Relaxed structures from a DFT study of the aqueous cleavage of the B-N bond of B(OH)2-NHBH2 (a cluster model of boron nitride) by H3PO4; 3 further explicit waters

They can include metastable forms and fragments. Learned potentials proposed many of the starting structures.

The reactants' complex (2 B, 14 H, 1 N, 9 O and 1 P atoms, singlet), relaxed in B3LYP-D4 in a continuum of water:
27
pbc="F F F"
B -3.611 -3.209 0.891
N -2.797 -2.166 1.36
B -2.012 -1.234 0.583
O -1.267 -0.293 1.237
O -1.979 -1.276 -0.795
O 1.806 1.432 -2.5
P 1.065 0.575 -1.543
O 2.055 -0.412 -0.828
O -0.045 -0.251 -2.288
O 0.27 1.34 -0.418
O 3.195 3.511 -1.342
O 1.628 3.095 0.825
O 1.334 -1.509 1.415
H -4.213 -3.905 1.673
H -3.704 -3.403 -0.299
H -2.741 -2.028 2.369
H 1.754 -0.84 0.046
H -2.523 -1.976 -1.191
H 1.906 -1.225 2.145
H 3.004 4.335 -1.815
H 2.735 2.804 -1.855
H -0.803 0.34 0.644
H 2.164 2.725 1.544
H 2.273 3.344 0.11
H 0.452 -1.138 1.617
H -0.761 -0.664 -1.721
H 0.817 2.028 0.133

The products' complex (2 B, 14 H, 1 N, 9 O and 1 P atoms, singlet), relaxed in B3LYP-D4 in a continuum of water:
27
pbc="F F F"
B 2.463 -1.485 1.546
N 2.536 -0.529 0.543
B -0.421 -1.262 -0.926
O 0.386 -1.78 -1.87
O -0.835 -1.97 0.17
O 0.169 1.57 0.603
P -0.518 1.529 -0.812
O -0.955 0.031 -1.024
O 0.38 2.056 -1.863
O -1.867 2.311 -0.75
O 1.128 0.087 -3.633
O -3.336 1.484 1.204
O -1.206 -0.022 2.177
H 3.165 -2.469 1.488
H 1.699 -1.32 2.469
H 1.959 0.309 0.531
H 0.666 -1.127 -2.573
H -0.466 -2.865 0.223
H -0.3 1.017 1.308
H -2.493 2.03 0.012
H 2.088 0.098 -3.766
H 3.15 -0.611 -0.263
H 0.935 0.873 -3.068
H -3.588 2.19 1.821
H -2.687 0.928 1.694
H -1.112 -0.859 1.672
H -0.942 -0.216 3.089

An intermediate (2 B, 14 H, 1 N, 9 O and 1 P atoms, singlet), relaxed in B3LYP-D4 in a continuum of water:
27
pbc="F F F"
B -2.176 -1.275 0.901
N -1.133 -0.429 1.28
B 0.363 -0.509 0.978
O 0.782 -1.823 0.436
O 1.079 -0.153 2.193
O 0.705 1.876 -2.227
P 0.235 1.69 -0.829
O 0.788 0.42 -0.154
O 0.626 2.942 0.034
O -1.354 1.572 -0.8
O 0.15 -2.274 -1.888
O 0.577 2.488 2.577
O 1.02 -0.498 -3.481
H -3.286 -1.102 1.352
H -1.983 -2.17 0.11
H -1.357 0.26 2
H 0.428 -2.072 -0.843
H 2.037 -0.212 2.062
H 1.965 -0.623 -3.659
H 0.941 0.401 -3.065
H -0.822 -2.249 -1.939
H 0.538 -2.559 1.018
H 0.754 1.51 2.557
H -0.303 2.584 2.974
H 0.515 -1.533 -2.52
H 0.564 2.811 1.047
H -1.654 0.928 -0.116

An intermediate (2 B, 14 H, 1 N, 9 O and 1 P atoms, singlet), relaxed in B3LYP-D4 in a continuum of water:
27
pbc="F F F"
B -2.047 -3.222 -0.576
N -0.975 -2.386 -0.297
B -0.939 -0.885 -0.244
O -0.582 -0.44 1.193
O -2.17 -0.218 -0.583
O 1.341 0.906 -2.961
P 0.384 0.967 -1.836
O 0.199 -0.398 -1.111
O -1.061 1.44 -2.266
O 0.791 2.05 -0.744
O -0.88 2.126 1.499
O 3.011 1.491 0.571
O 1.921 -0.806 1.702
H -3.139 -2.749 -0.822
H -1.908 -4.424 -0.582
H -0.078 -2.831 -0.104
H 0.396 -0.605 1.434
H -2.854 -0.846 -0.86
H 2.381 -0.006 1.355
H -0.375 2.345 0.687
H -1.784 2.436 1.333
H -0.759 0.547 1.355
H 3.792 1.359 0.009
H 3.267 2.18 1.206
H 2.143 -0.846 2.645
H -1.742 0.942 -1.723
H 1.667 1.874 -0.281

An intermediate (2 B, 14 H, 1 N, 9 O and 1 P atoms, singlet), relaxed in B3LYP-D4 in a continuum of water:
27
pbc="F F F"
B -1.409 0.806 -2.388
N -0.423 -0.271 -2.3
B -0.318 -0.847 -0.701
O -1.641 -1.05 -0.178
O 0.457 -2.036 -0.73
O 1.316 -0.691 2.078
P 1.498 0.411 0.961
O 0.27 0.308 0.007
O 2.818 0.279 0.296
O 1.348 1.82 1.641
O 2.401 0.364 -2.468
O -0.907 1.93 2.943
O -1.297 -0.78 2.519
H -1.087 1.904 -2.031
H -2.514 0.551 -2.783
H -0.65 -1.086 -2.876
H -2.051 -1.862 -0.512
H 1.344 -1.913 -1.099
H 0.359 -0.809 2.366
H 0.474 1.939 2.149
H 2.633 0.306 -1.513
H 0.56 0.017 -2.488
H 2.917 -0.336 -2.896
H -1.197 0.991 2.855
H -1.585 2.452 2.487
H -1.743 -1.435 3.076
H -1.571 -0.96 1.583
